Relaxed structures from a DFT study of PH3 adsorbed on hydroxylated wurtzite ZnO(0001), with 5.6 bridging OH per nm²

They can include metastable forms and reference structures, such as a clean host or a free molecule. Learned potentials proposed many of the starting structures, and made any amorphous part.

A slab (H15O54PZn48), relaxed in r2SCAN+rVV10 with the first 54 atoms held:
118
Lattice="11.174 0 0 -5.587 9.677 0 0 0 29" pbc="T T F"
H 0.863 1.576 5
H 6.45 1.576 5
H 0.863 4.802 5
H 6.45 4.801 5
H 0.863 8.027 5
H 6.45 8.027 5
O 0.86 1.577 5.964
O 6.447 1.577 5.964
O 3.672 3.197 5.997
O 9.259 3.197 5.997
O 0.86 4.803 5.964
O 6.447 4.803 5.964
O -1.915 6.423 5.997
O 3.672 6.423 5.997
O 0.86 8.028 5.964
O 6.447 8.029 5.964
O -1.915 9.648 5.997
O 3.672 9.649 5.997
Zn 4.475 1.585 6.592
Zn 10.062 1.585 6.592
Zn 1.898 3.19 6.626
Zn 7.486 3.19 6.626
Zn -1.112 4.81 6.592
Zn 4.475 4.81 6.592
Zn -3.688 6.416 6.626
Zn 1.899 6.416 6.626
Zn -1.112 8.036 6.592
Zn 4.475 8.036 6.592
Zn -3.688 9.642 6.626
Zn 1.898 9.642 6.626
O 4.606 1.587 8.586
O 10.193 1.587 8.586
O 1.752 3.179 8.559
O 7.339 3.179 8.559
O -0.981 4.812 8.586
O 4.606 4.812 8.586
O 1.752 6.405 8.559
O 7.339 6.405 8.559
O -0.981 8.038 8.586
O 4.606 8.038 8.586
O -3.836 9.63 8.559
O 1.752 9.63 8.559
Zn 3.638 3.2 9.166
Zn 9.225 3.2 9.166
Zn -1.949 6.425 9.166
Zn 3.638 6.425 9.166
Zn -1.949 9.651 9.166
Zn 3.638 9.651 9.166
Zn 0.864 1.565 9.272
Zn 6.451 1.565 9.272
Zn 0.864 4.791 9.272
Zn 6.451 4.79 9.272
Zn 0.864 8.016 9.272
Zn 6.451 8.016 9.272
O 3.581 3.192 11.128
O 9.173 3.188 11.13
O -2.006 6.421 11.127
O 3.581 6.418 11.127
O -2.003 9.645 11.126
O 3.586 9.65 11.129
O 0.89 1.571 11.227
O 6.472 1.575 11.231
O 0.885 4.805 11.227
O 6.475 4.796 11.231
O 0.888 8.027 11.231
O 6.473 8.021 11.228
Zn 4.555 1.58 11.681
Zn 10.153 1.581 11.691
Zn -1.032 4.808 11.672
Zn 4.557 4.805 11.674
Zn -1.03 8.034 11.679
Zn 4.556 8.032 11.673
Zn 1.775 3.189 11.951
Zn 7.371 3.185 11.957
Zn 1.78 6.414 11.957
Zn 7.367 6.411 11.956
Zn -3.806 9.633 11.954
Zn 1.784 9.64 11.955
O 4.533 1.582 13.611
O 10.156 1.583 13.621
O -1.058 4.813 13.598
O 4.531 4.802 13.603
O -1.053 8.038 13.605
O 4.531 8.028 13.599
O 1.784 3.203 13.952
O 7.396 3.182 13.966
O 1.796 6.42 13.967
O 7.382 6.404 13.966
O -3.789 9.617 13.954
O 1.807 9.645 13.963
Zn 3.703 3.193 14.297
Zn 9.317 3.192 14.306
Zn -1.875 6.425 14.306
Zn 3.713 6.417 14.306
Zn -1.878 9.647 14.321
Zn 3.725 9.648 14.307
Zn 0.714 1.56 14.594
Zn 6.269 1.576 14.562
Zn 0.669 4.812 14.559
Zn 6.264 4.793 14.56
Zn 0.678 8.035 14.563
Zn 6.261 8.018 14.56
O -0.317 3.228 15.727
O 5.28 3.197 15.703
O -0.317 6.426 15.701
O 5.271 6.413 15.698
O -0.295 9.643 15.699
O 5.271 9.627 15.705
H 5.139 6.434 16.65
H 5.202 3.247 16.659
H -0.523 3.319 16.661
H -0.449 6.434 16.652
H -0.412 9.638 16.652
H 5.125 9.62 16.654
P 2.37 1.951 17.008
H 2.474 3.345 17.242
H 3.442 1.617 17.881
H 1.374 1.754 17.999

A slab (H15O54PZn48), relaxed in r2SCAN+rVV10 with the first 54 atoms held:
118
Lattice="11.174 0 0 -5.587 9.677 0 0 0 29" pbc="T T F"
H 0.863 1.576 5
H 6.45 1.576 5
H 0.863 4.802 5
H 6.45 4.801 5
H 0.863 8.027 5
H 6.45 8.027 5
O 0.86 1.577 5.964
O 6.447 1.577 5.964
O 3.672 3.197 5.997
O 9.259 3.197 5.997
O 0.86 4.803 5.964
O 6.447 4.803 5.964
O -1.915 6.423 5.997
O 3.672 6.423 5.997
O 0.86 8.028 5.964
O 6.447 8.029 5.964
O -1.915 9.648 5.997
O 3.672 9.649 5.997
Zn 4.475 1.585 6.592
Zn 10.062 1.585 6.592
Zn 1.898 3.19 6.626
Zn 7.486 3.19 6.626
Zn -1.112 4.81 6.592
Zn 4.475 4.81 6.592
Zn -3.688 6.416 6.626
Zn 1.899 6.416 6.626
Zn -1.112 8.036 6.592
Zn 4.475 8.036 6.592
Zn -3.688 9.642 6.626
Zn 1.898 9.642 6.626
O 4.606 1.587 8.586
O 10.193 1.587 8.586
O 1.752 3.179 8.559
O 7.339 3.179 8.559
O -0.981 4.812 8.586
O 4.606 4.812 8.586
O 1.752 6.405 8.559
O 7.339 6.405 8.559
O -0.981 8.038 8.586
O 4.606 8.038 8.586
O -3.836 9.63 8.559
O 1.752 9.63 8.559
Zn 3.638 3.2 9.166
Zn 9.225 3.2 9.166
Zn -1.949 6.425 9.166
Zn 3.638 6.425 9.166
Zn -1.949 9.651 9.166
Zn 3.638 9.651 9.166
Zn 0.864 1.565 9.272
Zn 6.451 1.565 9.272
Zn 0.864 4.791 9.272
Zn 6.451 4.79 9.272
Zn 0.864 8.016 9.272
Zn 6.451 8.016 9.272
O 3.588 3.184 11.114
O 9.188 3.163 11.149
O -2.026 6.429 11.119
O 3.561 6.403 11.118
O -1.997 9.648 11.113
O 3.601 9.668 11.148
O 0.866 1.574 11.245
O 6.489 1.573 11.234
O 0.872 4.814 11.225
O 6.487 4.79 11.23
O 0.9 8.033 11.23
O 6.459 8.01 11.225
Zn 4.572 1.579 11.663
Zn -1.052 4.813 11.662
Zn 4.564 4.805 11.652
Zn -1.023 8.028 11.652
Zn 4.534 8.019 11.659
Zn 10.145 1.577 11.808
Zn 1.785 3.203 11.901
Zn -3.801 9.623 11.897
Zn 7.382 3.184 11.979
Zn 1.77 6.417 11.97
Zn 7.357 6.406 11.97
Zn 1.795 9.639 11.978
O 4.538 1.574 13.585
O 4.529 4.771 13.565
O -1.099 4.871 13.575
O 4.49 7.95 13.572
O -1.059 8.052 13.565
O 10.197 1.571 13.793
O 1.801 3.227 13.908
O -3.783 9.601 13.903
O 7.405 3.193 13.988
O 1.745 6.394 13.992
O 7.331 6.43 13.994
O 1.82 9.631 13.987
Zn 3.718 3.179 14.29
Zn 3.675 6.351 14.328
Zn -1.913 6.472 14.327
Zn -1.867 9.646 14.289
Zn -1.848 3.246 14.396
Zn 3.741 9.572 14.398
Zn 0.864 1.575 14.469
Zn 0.646 4.796 14.503
Zn 6.239 8.034 14.49
Zn 6.273 1.573 14.565
Zn 6.228 4.792 14.58
Zn 0.645 8.033 14.577
O 5.248 3.148 15.697
O -0.336 9.673 15.695
O 5.099 6.217 15.787
O -0.473 6.596 15.776
O -0.478 3.658 15.869
O 5.111 9.146 15.869
H -0.778 4.395 16.415
H 4.817 8.389 16.393
H 5.129 0.036 16.647
H 5.126 3.102 16.648
H 4.876 5.839 16.643
H -0.68 6.943 16.648
P 1.004 1.559 16.856
H 1.677 0.494 17.502
H 1.677 2.62 17.51
H -0.18 1.558 17.598
